Relaxed structures: I41/amd Mo2N(101) on Fm-3m Cu(100)

3 cells of Mo2N(101) on 9 of Cu(100), with [13-1] along [011]; the film is strained by +3.1% and −3.0% in the plane and +0.3% along its normal. The learned potential PET-MAD placed the film on the substrate, for up to three pairs of terminations. DFT then relaxed up to 6 Å on each side of the interface, with the rest of the substrate held and the rest of the film rigid, and the same atoms of each slab alone.

The interface (63 Cu, 48 Mo and 24 N atoms), relaxed in r2SCAN+rVV10:
135
Lattice="-7.5718 0 0 -2.5239 -7.5718 0 0 0 40.32" pbc="T T F"
Cu -7.572 -5.049 7.098
Cu -5.048 -5.049 7.098
Cu -2.524 -5.049 7.098
Cu -7.572 -2.525 7.098
Cu -5.048 -2.525 7.098
Cu -2.524 -2.525 7.098
Cu -5.048 -0.001 7.098
Cu -2.524 -0.001 7.098
Cu 0 -0.001 7.098
Cu -8.834 -6.311 8.816
Cu -6.311 -6.311 8.816
Cu -3.787 -6.311 8.816
Cu -6.311 -3.787 8.816
Cu -3.787 -3.787 8.816
Cu -1.263 -3.787 8.816
Cu -6.311 -1.263 8.816
Cu -3.787 -1.263 8.816
Cu -1.263 -1.263 8.816
Cu -7.571 -7.571 10.594
Cu -5.047 -7.571 10.594
Cu -2.523 -7.571 10.594
Cu -7.571 -5.047 10.594
Cu -5.047 -5.047 10.594
Cu -2.523 -5.047 10.594
Cu -7.571 -2.523 10.594
Cu -5.047 -2.523 10.594
Cu -2.523 -2.523 10.594
Cu -8.834 -6.31 12.348
Cu -6.31 -6.31 12.348
Cu -3.786 -6.31 12.348
Cu -6.31 -3.786 12.348
Cu -3.786 -3.786 12.348
Cu -1.262 -3.786 12.348
Cu -6.31 -1.262 12.348
Cu -3.786 -1.262 12.348
Cu -1.262 -1.262 12.348
Cu -2.517 -5.067 14.124
Cu -7.505 -5.044 14.137
Cu -7.55 -2.519 14.132
Cu -2.56 -2.509 14.127
Cu -7.573 -0.017 14.121
Cu -5.044 -0.018 14.103
Cu -5.076 -7.53 14.176
Cu -5.044 -5.045 14.178
Cu -5.089 -2.536 14.164
Cu -8.744 -6.367 15.784
Cu -8.778 -3.797 15.815
Cu -1.294 -1.259 15.819
Cu -3.776 -3.808 15.881
Cu -3.946 -1.223 15.908
Cu -3.695 -6.348 15.969
Cu -6.295 -6.212 16.083
Cu -6.305 -3.752 16.067
Cu -6.412 -1.245 16.067
Cu -2.09 -5.146 17.532
Cu -2.624 -2.522 17.496
Cu -2.561 -0.147 17.558
Cu -7.862 -2.475 17.69
Cu -7.778 -7.398 17.781
Cu -4.724 -5.003 17.772
Cu -5.074 -2.503 17.871
Cu -7.345 -4.694 18.339
Cu -3.186 -6.884 18.716
Mo -5.971 -6.496 19.504
Mo -2.781 -3.928 19.528
Mo -6.714 -1.311 19.505
Mo -1.739 -1.469 20.04
Mo -8.532 -6.447 20.145
Mo -5.253 -4.011 20.184
N -5.318 -7.528 21.111
N -6.211 -2.375 21.143
N -2.023 -4.899 21.151
Mo -7.911 -3.64 21.19
Mo -3.704 -6.179 21.26
Mo -4.518 -1.127 21.271
N -8.062 -7.069 22.119
N -4.697 -4.564 22.141
N -1.325 -2.023 22.091
Mo -6.323 -5.891 22.166
Mo -2.979 -3.293 22.191
Mo -7.187 -0.799 22.19
Mo -9.058 -5.532 23.108
Mo -5.681 -3.013 23.109
Mo -2.306 -0.494 23.114
Mo -4.054 -5.574 23.929
Mo -8.262 -3.052 23.901
Mo -4.903 -0.531 23.913
N -8.443 -6.535 24.864
Mo -6.802 -5.217 24.941
N -5.078 -4.011 24.864
Mo -3.437 -2.693 24.941
N -1.713 -1.487 24.864
Mo -0.071 -0.169 24.941
Mo -5.173 -7.47 25.811
Mo -1.808 -4.946 25.811
Mo -6.014 -2.422 25.811
N -3.536 -6.152 25.89
N -7.742 -3.628 25.89
N -4.377 -1.104 25.89
Mo -7.92 -7.146 26.857
Mo -4.554 -4.623 26.857
Mo -1.189 -2.099 26.857
Mo -2.924 -7.239 27.654
Mo -7.131 -4.715 27.654
Mo -3.765 -2.191 27.654
N -3.958 -5.691 28.627
N -8.164 -3.167 28.627
N -4.799 -0.643 28.627
Mo -5.67 -6.915 28.7
Mo -2.304 -4.391 28.7
Mo -6.511 -1.867 28.7
Mo -8.243 -6.589 29.608
N -6.576 -5.288 29.591
Mo -4.878 -4.065 29.608
N -3.211 -2.764 29.591
Mo -1.513 -1.541 29.608
N -7.417 -0.24 29.591
Mo -3.397 -6.306 30.597
Mo -7.603 -3.782 30.597
Mo -4.238 -1.258 30.597
Mo -6.008 -6.269 31.462
Mo -2.643 -3.745 31.462
Mo -6.85 -1.221 31.462
Mo -8.707 -5.962 32.302
Mo -5.342 -3.438 32.302
Mo -1.977 -0.915 32.302
N -2.76 -7.283 32.438
N -6.967 -4.759 32.438
N -3.601 -2.235 32.438
Mo -3.821 -5.773 33.115
Mo -8.027 -3.249 33.115
Mo -4.662 -0.725 33.115
N -5.518 -7.033 33.34
N -2.152 -4.509 33.34
N -6.359 -1.985 33.34

The strained slab of I41/amd Mo2N(101) alone (48 Mo and 24 N atoms), relaxed in r2SCAN+rVV10:
72
Lattice="-7.5718 0 0 -2.5239 -7.5718 0 0 0 28" pbc="T T F"
Mo -7.314 -0.708 7.011
Mo -6.465 -5.742 7.064
Mo -2.797 -3.612 7.209
Mo -8.728 -6.279 8.002
N -6.359 -2.051 8.024
N -5.616 -7.145 8.099
Mo -5.198 -3.748 8.062
Mo -1.976 -1.31 8.055
Mo -3.746 -6.237 8.718
Mo -7.772 -3.6 8.744
Mo -4.539 -1.101 8.709
N -2.118 -4.624 8.788
N -8.034 -7.147 9.733
Mo -6.334 -5.891 9.725
Mo -7.163 -0.919 9.695
N -4.619 -4.624 9.779
N -1.29 -2.117 9.776
Mo -3.118 -3.145 9.86
Mo -9.053 -5.541 10.67
Mo -5.708 -3.094 10.738
Mo -2.297 -0.536 10.728
Mo -4.03 -5.618 11.514
Mo -8.255 -3.119 11.526
Mo -4.876 -0.589 11.472
N -8.424 -6.568 12.473
Mo -6.783 -5.25 12.549
N -5.059 -4.044 12.473
Mo -3.418 -2.726 12.549
N -1.694 -1.52 12.473
Mo -7.624 -0.202 12.549
Mo -5.154 -7.503 13.419
Mo -1.789 -4.979 13.419
Mo -5.996 -2.455 13.419
N -3.517 -6.185 13.499
N -7.723 -3.661 13.499
N -4.358 -1.137 13.499
Mo -7.901 -7.18 14.466
Mo -4.536 -4.656 14.466
Mo -1.17 -2.132 14.466
Mo -2.905 -7.272 15.263
Mo -7.112 -4.748 15.263
Mo -3.746 -2.224 15.263
N -3.939 -5.724 16.236
N -8.145 -3.2 16.236
N -4.78 -0.676 16.236
Mo -5.651 -6.949 16.308
Mo -2.285 -4.425 16.308
Mo -6.492 -1.901 16.308
Mo -8.224 -6.622 17.217
N -6.557 -5.321 17.2
Mo -4.859 -4.098 17.217
N -3.192 -2.797 17.2
Mo -1.494 -1.574 17.217
N -7.398 -0.274 17.2
Mo -3.378 -6.339 18.205
Mo -7.584 -3.815 18.205
Mo -4.219 -1.291 18.205
Mo -5.99 -6.302 19.07
Mo -2.624 -3.778 19.07
Mo -6.831 -1.254 19.07
Mo -8.688 -5.996 19.911
Mo -5.323 -3.472 19.911
Mo -1.958 -0.948 19.911
N -2.741 -7.316 20.047
N -6.948 -4.792 20.047
N -3.583 -2.268 20.047
Mo -3.802 -5.806 20.723
Mo -8.008 -3.283 20.723
Mo -4.643 -0.758 20.723
N -5.499 -7.066 20.949
N -2.134 -4.542 20.949
N -6.34 -2.018 20.949

The interface (63 Cu, 48 Mo and 24 N atoms), relaxed in r2SCAN+rVV10:
135
Lattice="-7.5718 0 0 -2.5239 -7.5718 0 0 0 40.32" pbc="T T F"
Cu -7.572 -5.049 7.017
Cu -5.048 -5.049 7.017
Cu -2.524 -5.049 7.017
Cu -7.572 -2.525 7.017
Cu -5.048 -2.525 7.017
Cu -2.524 -2.525 7.017
Cu -5.048 -0.001 7.017
Cu -2.524 -0.001 7.017
Cu 0 -0.001 7.017
Cu -8.834 -6.311 8.735
Cu -6.311 -6.311 8.735
Cu -3.787 -6.311 8.735
Cu -6.311 -3.787 8.735
Cu -3.787 -3.787 8.735
Cu -1.263 -3.787 8.735
Cu -6.311 -1.263 8.735
Cu -3.787 -1.263 8.735
Cu -1.263 -1.263 8.735
Cu -7.571 -7.571 10.513
Cu -5.047 -7.571 10.513
Cu -2.523 -7.571 10.513
Cu -7.571 -5.047 10.513
Cu -5.047 -5.047 10.513
Cu -2.523 -5.047 10.513
Cu -7.571 -2.523 10.513
Cu -5.047 -2.523 10.513
Cu -2.523 -2.523 10.513
Cu -8.834 -6.31 12.267
Cu -6.31 -6.31 12.267
Cu -3.786 -6.31 12.267
Cu -6.31 -3.786 12.267
Cu -3.786 -3.786 12.267
Cu -1.262 -3.786 12.267
Cu -6.31 -1.262 12.267
Cu -3.786 -1.262 12.267
Cu -1.262 -1.262 12.267
Cu -2.53 -5.05 14.041
Cu -7.554 -2.532 14.045
Cu -5.059 -7.57 14.053
Cu -7.566 -5.059 14.063
Cu -5.073 -5.042 14.06
Cu -5.051 -2.512 14.062
Cu -2.524 -2.515 14.055
Cu -7.554 -0.008 14.056
Cu -5.041 -0.005 14.065
Cu -3.806 -6.304 15.787
Cu -8.82 -3.799 15.794
Cu -3.82 -3.761 15.8
Cu -1.231 -1.282 15.806
Cu -8.834 -6.329 15.853
Cu -6.344 -6.313 15.881
Cu -6.332 -3.779 15.908
Cu -6.262 -1.285 15.864
Cu -3.758 -1.235 15.902
Cu -2.648 -5.019 17.513
Cu -7.544 -0.062 17.522
Cu -4.98 -7.506 17.584
Cu -7.692 -5.054 17.624
Cu -5.087 -5.07 17.647
Cu -2.404 -2.603 17.563
Cu -4.984 -2.509 17.63
Cu -7.566 -2.5 17.735
Cu -7.554 -7.563 17.847
N -3.879 -7.493 19.443
N -8.042 -5.015 19.542
N -4.718 -2.502 19.545
Mo -9.59 -6.386 19.61
Mo -6.261 -3.902 19.615
Mo -3.025 -1.303 19.621
Mo -4.824 -5.97 20.398
Mo -1.506 -3.437 20.353
Mo -5.727 -0.946 20.403
Mo -0.724 -0.922 21.144
Mo -7.37 -6.012 21.187
Mo -4.032 -3.449 21.216
Mo -2.532 -5.703 22.135
Mo -3.392 -0.654 22.141
N -4.221 -6.961 22.2
N -8.419 -4.459 22.159
Mo -6.771 -3.183 22.159
N -5.079 -1.907 22.202
Mo -1.833 -2.855 23.135
N -6.886 -6.659 23.198
Mo -5.22 -5.36 23.187
N -3.513 -4.144 23.195
N -7.742 -1.594 23.181
Mo -6.067 -0.318 23.185
Mo -7.893 -5.091 24.148
Mo -4.53 -2.574 24.142
Mo -1.154 -0.03 24.152
Mo -2.899 -5.137 24.933
Mo -7.106 -2.613 24.933
Mo -3.74 -0.089 24.933
N -7.286 -6.131 25.902
N -3.921 -3.607 25.902
N -0.555 -1.084 25.902
Mo -9.01 -7.337 25.978
Mo -5.645 -4.813 25.978
Mo -2.279 -2.29 25.978
Mo -4.016 -7.066 26.848
Mo -8.222 -4.542 26.848
Mo -4.857 -2.018 26.848
N -2.378 -5.748 26.928
N -6.585 -3.225 26.928
N -3.22 -0.701 26.928
Mo -6.762 -6.743 27.895
Mo -3.397 -4.219 27.895
Mo -7.604 -1.695 27.895
Mo -9.359 -6.798 28.672
Mo -5.994 -4.274 28.672
Mo -2.629 -1.75 28.672
Mo -4.535 -6.415 29.648
N -2.783 -5.235 29.649
Mo -8.742 -3.891 29.648
N -6.989 -2.711 29.649
Mo -5.377 -1.367 29.648
N -3.624 -0.187 29.649
N -8.784 -7.35 30.645
N -5.418 -4.826 30.645
N -2.053 -2.302 30.645
Mo -7.06 -6.165 30.728
Mo -3.695 -3.641 30.728
Mo -7.902 -1.117 30.728
Mo -2.269 -5.84 31.673
Mo -6.476 -3.316 31.673
Mo -3.111 -0.792 31.673
Mo -4.832 -5.824 32.41
Mo -1.467 -3.3 32.41
Mo -5.673 -0.776 32.41
Mo -7.618 -5.402 33.202
Mo -4.253 -2.878 33.202
Mo -0.887 -0.354 33.202
N -9.129 -6.859 33.396
N -5.763 -4.335 33.396
N -2.398 -1.811 33.396

The strained slab of I41/amd Mo2N(101) alone (48 Mo and 24 N atoms), relaxed in r2SCAN+rVV10:
72
Lattice="-7.5718 0 0 -2.5239 -7.5718 0 0 0 28" pbc="T T F"
N -3.906 -7.459 7.025
N -8.113 -4.935 7.025
N -4.748 -2.411 7.025
Mo -2.127 -6.336 7.208
Mo -6.334 -3.811 7.208
Mo -2.969 -1.287 7.208
Mo -4.861 -5.987 8.069
Mo -1.495 -3.463 8.069
Mo -5.702 -0.939 8.069
Mo -7.417 -5.947 8.693
Mo -4.052 -3.423 8.693
Mo -0.687 -0.9 8.693
Mo -2.543 -5.73 9.642
Mo -6.749 -3.206 9.642
Mo -3.384 -0.682 9.642
N -4.232 -6.966 9.785
N -8.439 -4.441 9.785
N -5.074 -1.917 9.785
N -6.888 -6.664 10.748
N -3.523 -4.14 10.748
N -7.73 -1.616 10.748
Mo -5.226 -5.354 10.797
Mo -1.862 -2.829 10.798
Mo -6.068 -0.306 10.797
Mo -7.877 -5.093 11.744
Mo -4.512 -2.568 11.744
Mo -1.147 -0.045 11.744
Mo -2.897 -5.126 12.521
Mo -7.103 -2.602 12.521
Mo -3.738 -0.078 12.521
N -7.284 -6.12 13.49
N -3.918 -3.597 13.49
N -0.553 -1.073 13.49
Mo -9.008 -7.327 13.567
Mo -5.642 -4.803 13.567
Mo -2.277 -2.279 13.567
Mo -4.014 -7.055 14.437
Mo -8.22 -4.531 14.437
Mo -4.855 -2.007 14.437
N -2.376 -5.738 14.516
N -6.583 -3.214 14.516
N -3.217 -0.69 14.516
Mo -6.76 -6.732 15.483
Mo -3.395 -4.208 15.483
Mo -7.601 -1.684 15.483
Mo -9.357 -6.787 16.261
Mo -5.992 -4.263 16.261
Mo -2.626 -1.739 16.261
Mo -4.533 -6.404 17.236
N -2.78 -5.224 17.238
Mo -8.74 -3.88 17.236
N -6.987 -2.7 17.238
Mo -5.375 -1.356 17.236
N -3.622 -0.176 17.238
N -8.781 -7.339 18.234
N -5.416 -4.815 18.234
N -2.051 -2.292 18.234
Mo -7.058 -6.154 18.317
Mo -3.693 -3.63 18.317
Mo -7.899 -1.106 18.317
Mo -2.267 -5.829 19.261
Mo -6.474 -3.305 19.261
Mo -3.109 -0.781 19.261
Mo -4.83 -5.813 19.998
Mo -1.465 -3.289 19.998
Mo -5.671 -0.765 19.998
Mo -7.616 -5.391 20.791
Mo -4.25 -2.867 20.791
Mo -0.885 -0.344 20.791
N -9.127 -6.848 20.984
N -5.761 -4.324 20.984
N -2.396 -1.8 20.984

The interface (63 Cu, 48 Mo and 24 N atoms), relaxed in r2SCAN+rVV10:
135
Lattice="-7.5718 0 0 -2.5239 -7.5718 0 0 0 40.32" pbc="T T F"
Cu -7.572 -5.049 7.028
Cu -5.048 -5.049 7.028
Cu -2.524 -5.049 7.028
Cu -7.572 -2.525 7.028
Cu -5.048 -2.525 7.028
Cu -2.524 -2.525 7.028
Cu -5.048 -0.001 7.028
Cu -2.524 -0.001 7.028
Cu 0 -0.001 7.028
Cu -8.834 -6.311 8.746
Cu -6.311 -6.311 8.746
Cu -3.787 -6.311 8.746
Cu -6.311 -3.787 8.746
Cu -3.787 -3.787 8.746
Cu -1.263 -3.787 8.746
Cu -6.311 -1.263 8.746
Cu -3.787 -1.263 8.746
Cu -1.263 -1.263 8.746
Cu -7.571 -7.571 10.524
Cu -5.047 -7.571 10.524
Cu -2.523 -7.571 10.524
Cu -7.571 -5.047 10.524
Cu -5.047 -5.047 10.524
Cu -2.523 -5.047 10.524
Cu -7.571 -2.523 10.524
Cu -5.047 -2.523 10.524
Cu -2.523 -2.523 10.524
Cu -8.834 -6.31 12.278
Cu -6.31 -6.31 12.278
Cu -3.786 -6.31 12.278
Cu -6.31 -3.786 12.278
Cu -3.786 -3.786 12.278
Cu -1.262 -3.786 12.278
Cu -6.31 -1.262 12.278
Cu -3.786 -1.262 12.278
Cu -1.262 -1.262 12.278
Cu -7.593 -7.57 14.067
Cu -2.511 -5.053 14.056
Cu -7.572 -5.043 14.068
Cu -5.053 -5.033 14.064
Cu -7.553 -2.529 14.067
Cu -5.062 -2.524 14.065
Cu -2.506 -2.525 14.062
Cu -7.56 -0.006 14.072
Cu -2.54 0.001 14.059
Cu -6.366 -6.273 15.827
Cu -3.793 -6.305 15.793
Cu -8.775 -3.807 15.84
Cu -3.766 -3.779 15.816
Cu -3.824 -1.262 15.81
Cu -1.238 -1.272 15.83
Cu -8.845 -6.336 15.909
Cu -6.273 -3.764 15.93
Cu -6.318 -1.271 15.915
Cu -5.154 -7.543 17.428
Cu -2.543 -5.023 17.549
Cu -2.421 -2.553 17.551
Cu -7.541 -5.06 17.667
Cu -4.967 -5.099 17.655
Cu -7.55 -2.529 17.743
Cu -4.92 -2.483 17.651
Cu -0.123 -0.029 17.667
Cu -5.13 -0.009 17.766
N -3.223 -7.504 19.567
N -7.459 -4.985 19.596
N -4.129 -2.394 19.56
Mo -9.138 -6.208 19.681
Mo -5.875 -3.696 19.698
Mo -2.415 -1.12 19.69
N -5.979 -7.161 20.541
Mo -4.252 -5.929 20.526
N -2.625 -4.631 20.532
Mo -8.47 -3.392 20.539
N -6.831 -2.088 20.571
Mo -5.114 -0.862 20.568
Mo -3.612 -3.103 21.413
Mo -6.96 -5.665 21.46
Mo -0.244 -0.568 21.455
Mo -1.995 -5.578 22.321
Mo -6.189 -3.061 22.327
Mo -2.838 -0.532 22.334
Mo -4.621 -5.421 23.216
Mo -1.268 -2.898 23.205
Mo -5.476 -0.374 23.227
N -6.393 -6.567 23.323
N -3.032 -4.038 23.299
N -7.232 -1.527 23.311
Mo -3.186 -7.494 24.235
Mo -7.401 -4.96 24.234
Mo -4.034 -2.444 24.226
N -8.972 -6.382 24.267
N -5.604 -3.866 24.265
N -2.24 -1.346 24.267
Mo -5.8 -7.306 25.196
Mo -2.434 -4.782 25.196
Mo -6.641 -2.259 25.196
Mo -8.376 -7.399 25.993
Mo -5.011 -4.875 25.993
Mo -1.645 -2.351 25.993
Mo -3.55 -7.075 27.038
N -9.397 -5.869 26.962
Mo -7.756 -4.551 27.038
N -6.032 -3.345 26.962
Mo -4.391 -2.027 27.038
N -2.667 -0.821 26.962
Mo -6.127 -6.804 27.908
Mo -2.762 -4.28 27.908
Mo -6.969 -1.756 27.908
N -4.49 -5.486 27.988
N -1.125 -2.962 27.988
N -5.331 -0.439 27.988
Mo -8.878 -6.417 28.969
Mo -5.513 -3.893 28.969
Mo -2.148 -1.369 28.969
Mo -3.874 -6.462 29.721
Mo -8.081 -3.938 29.721
Mo -4.715 -1.414 29.721
N -8.258 -7.444 30.69
Mo -6.565 -6.185 30.7
N -4.892 -4.92 30.69
Mo -3.2 -3.661 30.7
N -1.527 -2.396 30.69
Mo -7.406 -1.137 30.7
Mo -9.21 -5.846 31.704
Mo -5.844 -3.322 31.704
Mo -2.479 -0.798 31.704
N -3.126 -7.401 32.195
N -7.333 -4.877 32.195
N -3.968 -2.353 32.195
Mo -4.263 -5.766 32.382
Mo -8.47 -3.242 32.382
Mo -5.104 -0.718 32.382
Mo -6.541 -6.219 33.372
Mo -3.175 -3.695 33.372
Mo -7.382 -1.171 33.372

The strained slab of I41/amd Mo2N(101) alone (48 Mo and 24 N atoms), relaxed in r2SCAN+rVV10:
72
Lattice="-7.5718 0 0 -2.5239 -7.5718 0 0 0 26.88" pbc="T T F"
N -3.259 -7.351 6.556
N -7.465 -4.827 6.557
N -4.1 -2.303 6.557
Mo -9.169 -6.083 6.767
Mo -5.803 -3.558 6.766
Mo -2.438 -1.034 6.767
N -6.012 -7.056 7.479
N -2.647 -4.532 7.479
N -6.853 -2.008 7.479
Mo -4.28 -5.828 7.589
Mo -8.487 -3.304 7.589
Mo -5.122 -0.78 7.589
Mo -6.952 -5.524 8.427
Mo -3.587 -3 8.427
Mo -0.221 -0.477 8.427
Mo -1.988 -5.515 9.314
Mo -6.195 -2.991 9.314
Mo -2.83 -0.467 9.314
Mo -4.633 -5.337 10.224
Mo -1.268 -2.813 10.224
Mo -5.475 -0.289 10.224
N -6.403 -6.496 10.302
N -3.037 -3.972 10.302
N -7.244 -1.448 10.302
Mo -3.191 -7.401 11.22
N -8.975 -6.279 11.245
Mo -7.397 -4.878 11.22
N -5.61 -3.755 11.245
Mo -4.032 -2.354 11.22
N -2.245 -1.231 11.245
Mo -5.804 -7.204 12.195
Mo -2.439 -4.68 12.195
Mo -6.645 -2.156 12.195
Mo -8.38 -7.297 12.992
Mo -5.015 -4.773 12.992
Mo -1.65 -2.249 12.992
Mo -3.554 -6.973 14.037
N -9.402 -5.767 13.96
Mo -7.761 -4.449 14.037
N -6.037 -3.243 13.96
Mo -4.396 -1.925 14.037
N -2.671 -0.719 13.96
Mo -6.132 -6.702 14.907
Mo -2.767 -4.178 14.907
Mo -6.973 -1.654 14.907
N -4.494 -5.384 14.986
N -1.129 -2.86 14.986
N -5.336 -0.336 14.986
Mo -8.883 -6.315 15.968
Mo -5.518 -3.791 15.968
Mo -2.152 -1.267 15.968
Mo -3.878 -6.36 16.72
Mo -8.085 -3.836 16.72
Mo -4.72 -1.312 16.72
N -8.262 -7.342 17.689
Mo -6.57 -6.082 17.699
N -4.897 -4.818 17.689
Mo -3.204 -3.559 17.699
N -1.532 -2.294 17.689
Mo -7.411 -1.035 17.699
Mo -9.214 -5.743 18.703
Mo -5.849 -3.22 18.703
Mo -2.484 -0.696 18.703
N -3.131 -7.299 19.194
N -7.338 -4.775 19.194
N -3.972 -2.251 19.194
Mo -4.268 -5.664 19.38
Mo -8.474 -3.14 19.38
Mo -5.109 -0.616 19.38
Mo -6.545 -6.117 20.37
Mo -3.18 -3.593 20.37
Mo -7.387 -1.069 20.37
